Relaxed surfaces of NaMgBr3 (Pnma)

Miller indices refer to the conventional cell with roughly a = 7.3 Å, b = 10.1 Å, c = 6.9 Å. A slab's termination, or an adsorbate's site, needn't be the most stable one. Unless it was free, the lattice is the bulk crystal's, which may come from another functional.

A (010) slab (24 Br, 8 Mg and 8 Na atoms), relaxed in r2SCAN with the first 20 atoms held:
40
Lattice="6.9146 0 0 0 7.3516 0 0 0 33.2774" pbc="T T F"
Br 0.88 0.274 12.501
Na 6.687 3.019 12.501
Br 2.577 3.949 12.501
Na 3.685 6.695 12.501
Br 4.731 1.398 14.408
Br 5.641 5.074 14.408
Mg 0 0 15.047
Mg 3.457 3.676 15.047
Br 1.274 2.278 15.685
Br 2.184 5.954 15.685
Na 3.23 0.657 17.592
Br 4.338 3.402 17.592
Na 0.228 4.332 17.592
Br 6.034 7.078 17.592
Br 1.274 2.278 19.499
Br 2.184 5.954 19.499
Mg 0 0 20.138
Mg 3.457 3.676 20.138
Br 4.731 1.398 20.776
Br 5.641 5.074 20.776
Br 4.188 3.45 7.416
Br 6.184 7.126 7.416
Na 3.57 0.721 7.908
Na 6.802 4.397 7.908
Br 1.272 2.291 9.309
Br 2.186 5.966 9.309
Mg 6.897 0.031 9.906
Mg 3.475 3.707 9.906
Br 4.72 1.41 10.634
Br 5.652 5.086 10.634
Br 1.065 0.383 22.645
Br 2.392 4.058 22.645
Na 6.416 3.01 22.883
Na 3.956 6.686 22.883
Br 4.553 1.558 24.702
Br 5.819 5.234 24.702
Mg 2.767 3.235 25.055
Mg 0.69 6.91 25.055
Br 0.985 1.82 26.183
Br 2.473 5.496 26.183

A (120) slab (36 Br, 12 Mg and 12 Na atoms), relaxed in r2SCAN with the first 22 atoms held:
60
Lattice="6.9146 0 0 0 17.8846 0 0 0 26.8267" pbc="T T F"
Br 1.274 5.382 11.046
Br 4.731 3.931 11.595
Na 3.685 1.156 11.993
Br 1.274 13.597 12.096
Br 6.034 10.414 12.211
Mg 3.457 6.167 12.367
Mg 3.457 15.11 12.367
Br 0.88 1.921 12.523
Br 5.641 16.623 12.638
Na 3.23 11.178 12.741
Br 2.184 8.404 13.139
Br 5.641 6.953 13.688
Na 6.687 4.178 14.086
Br 2.184 16.619 14.189
Br 4.338 13.435 14.304
Mg 0 0.247 14.46
Mg 0 9.189 14.46
Br 2.577 4.943 14.616
Br 4.731 1.76 14.731
Na 0.228 14.2 14.833
Br 1.274 11.426 15.231
Br 4.731 9.975 15.781
Br 3.697 16.663 6.601
Br 2.041 7.694 7.527
Br 5.999 4.338 7.985
Na 3.346 14.241 7.967
Br 5.678 10.49 8.279
Br 0.614 13.724 8.28
Mg 3.556 0.333 8.454
Na 3.325 5.176 8.55
Mg 3.653 9.095 8.714
Br 2.229 2.423 8.772
Br 5.805 0.752 9.499
Br 2.18 10.663 10.043
Mg 6.826 3.231 10.064
Na 6.783 15.811 10.098
Br 4.591 7.318 10.241
Mg 6.826 12.075 10.176
Na 0.472 8.16 10.358
Br 2.563 16.778 10.403
Br 4.656 13.657 10.475
Br 1.199 1.699 16.352
Br 6.021 16.463 16.424
Na 3.929 7.196 16.469
Br 1.133 8.038 16.586
Mg 3.369 3.282 16.651
Na 3.326 17.431 16.728
Br 5.638 4.694 16.784
Mg 3.368 12.126 16.762
Br 2.348 14.605 17.328
Mg 0.196 6.261 18.113
Br 5.686 12.934 18.055
Na 6.782 10.18 18.277
Mg 0.099 15.024 18.372
Br 4.072 1.633 18.546
Br 2.221 4.866 18.548
Br 2.542 11.019 18.842
Na 6.803 1.116 18.86
Br 5.498 7.663 19.3
Br 0.24 16.578 20.225

A (010) slab (24 Br, 8 Mg and 8 Na atoms), relaxed in r2SCAN:
40
Lattice="6.9146 0 0 0 7.3516 0 0 0 35.1841" pbc="T T F"
Br 4.199 3.496 7.318
Na 6.784 4.236 7.902
Br 1.935 5.921 9.081
Br 1.204 2.163 9.261
Mg 3.389 3.604 9.699
Mg 0.113 0.005 10.241
Br 5.545 5.156 10.509
Br 4.781 1.379 10.562
Na 6.65 3.063 12.4
Br 2.569 3.954 12.407
Na 3.741 6.684 12.472
Br 0.978 0.309 12.617
Br 4.731 1.408 14.392
Br 5.621 5.095 14.363
Mg 3.424 3.683 14.968
Mg 6.887 0.011 15.121
Br 1.267 2.296 15.702
Br 2.163 5.939 15.697
Na 3.218 0.67 17.558
Br 4.353 3.409 17.56
Na 0.24 4.346 17.626
Br 6.019 7.085 17.624
Br 1.295 2.263 19.487
Br 2.19 5.971 19.482
Mg 3.485 3.687 20.063
Mg 0.033 0.007 20.216
Br 4.751 1.42 20.821
Br 5.641 5.084 20.792
Br 2.48 3.985 22.567
Na 6.631 3.008 22.712
Br 0.888 0.278 22.777
Na 3.722 6.739 22.784
Br 5.591 5.055 24.622
Br 4.827 1.481 24.675
Mg 3.345 3.681 24.943
Mg 0.069 7.279 25.485
Br 2.253 5.839 25.923
Br 1.522 2.245 26.103
Na 3.588 0.56 27.282
Br 6.173 7.172 27.866

A (121) slab (36 Br, 12 Mg and 12 Na atoms), relaxed in r2SCAN:
60
Lattice="10.0925 0 0 -0.6177 14.3231 0 0 0 24.9164" pbc="T T F"
Br 9.099 12.44 7.296
Br 4.784 2.344 7.484
Br 5.374 9.384 7.549
Br 9.748 4.915 7.609
Br 2.607 7.019 7.921
Na 2.459 4.005 8.352
Na 7.227 3.817 8.622
Br 2.325 13.503 8.634
Br 7.867 0.932 8.89
Na 7.689 10.555 8.941
Mg 5.236 0.379 9.016
Mg 0.176 6.989 8.978
Na 3.075 10.665 8.958
Mg -0.298 14.115 8.959
Mg 4.952 7.468 9.124
Br 7.597 7.195 9.579
Br 0.384 9.523 9.836
Br 5.469 12.245 10.142
Br 1.111 2.088 10.204
Br 4.674 4.997 10.165
Br 4.068 8.768 11.144
Br 0.862 5.913 11.224
Br 9.331 13.008 11.248
Br 4.903 1.307 11.403
Br 7.897 3.708 11.569
Na 7.717 0.55 11.831
Na 2.314 0.334 12.412
Br 7.599 9.916 12.396
Mg 0.309 3.696 12.458
Mg 5.355 3.696 12.458
Na 8.396 7.057 12.505
Mg 0 10.857 12.458
Mg 5.046 10.857 12.458
Br 2.493 11.799 12.521
Na 2.993 6.842 13.086
Br 2.813 3.684 13.348
Br 5.808 6.085 13.514
Br 9.848 1.479 13.692
Br 0.761 8.707 13.668
Br 6.024 12.947 13.773
Br 9.599 5.304 14.712
Br 6.036 2.395 14.751
Br 4.624 9.469 14.774
Br -0.384 12.192 15.08
Br 3.113 0.196 15.337
Mg 5.14 14.247 15.792
Mg 0.441 0.403 15.938
Mg 5.475 7.013 15.901
Br 2.843 6.46 16.027
Mg 0.298 7.6 15.957
Na 7.017 11.049 15.958
Na 2.403 11.16 15.976
Na 3.483 3.575 16.295
Br 7.768 8.212 16.282
Na 8.252 3.386 16.564
Br 8.103 0.373 16.996
Br 0.962 2.477 17.307
Br 5.926 5.047 17.432
Br 4.718 12.33 17.368
Br 0.994 9.275 17.62

A (101) slab (36 Br, 12 Mg and 12 Na atoms), relaxed in r2SCAN:
60
Lattice="10.0925 0 0 0 10.1821 0 0 0 29.9907" pbc="T T F"
Br 0.662 0.604 7.408
Br 0.662 4.487 7.408
Na 8.609 2.546 7.827
Na 2.524 2.546 8.348
Br 5.639 2.546 8.876
Br 7.71 5.673 9.197
Br 7.71 9.6 9.197
Br 0.991 7.637 9.496
Mg 0.205 5.149 9.815
Mg 0.205 10.124 9.815
Mg 5.449 0.087 10.157
Mg 5.449 5.004 10.157
Br 2.938 0.576 10.535
Br 9.693 2.546 10.494
Br 2.938 4.515 10.535
Br 4.94 7.637 10.662
Na 7.776 7.637 11.715
Na 2.323 7.637 12.079
Br 6.215 0.705 12.508
Br 6.215 4.386 12.508
Br 9.915 5.684 12.472
Br 9.915 9.589 12.472
Na 3.567 2.546 12.77
Na 8.467 2.546 13.134
Br 1.047 2.546 14.24
Br 3.135 5.723 14.312
Br 3.135 9.55 14.312
Br 6.473 7.637 14.48
Mg 0.618 0 14.995
Mg 5.664 0 14.995
Mg 0.618 5.091 14.995
Mg 5.664 5.091 14.995
Br 4.855 2.546 15.51
Br 8.193 0.632 15.679
Br 8.193 4.459 15.679
Br 0.188 7.637 15.75
Na 2.86 7.637 16.856
Na 7.761 7.637 17.221
Br 1.413 0.593 17.519
Br 1.413 4.498 17.519
Br 5.113 5.796 17.483
Br 5.113 9.477 17.483
Na 9.005 2.546 17.912
Na 3.552 2.546 18.276
Br 6.388 2.546 19.329
Br 8.39 5.667 19.456
Br 1.635 7.637 19.497
Br 8.39 9.606 19.456
Mg 5.879 5.178 19.834
Mg 5.879 10.095 19.834
Mg 1.031 0.058 20.176
Mg 1.031 5.033 20.176
Br 0.244 2.546 20.494
Br 3.618 0.582 20.794
Br 3.618 4.509 20.794
Br 5.689 7.637 21.114
Na 8.804 7.637 21.643
Na 2.719 7.637 22.163
Br 0.573 5.695 22.583
Br 0.573 9.578 22.583
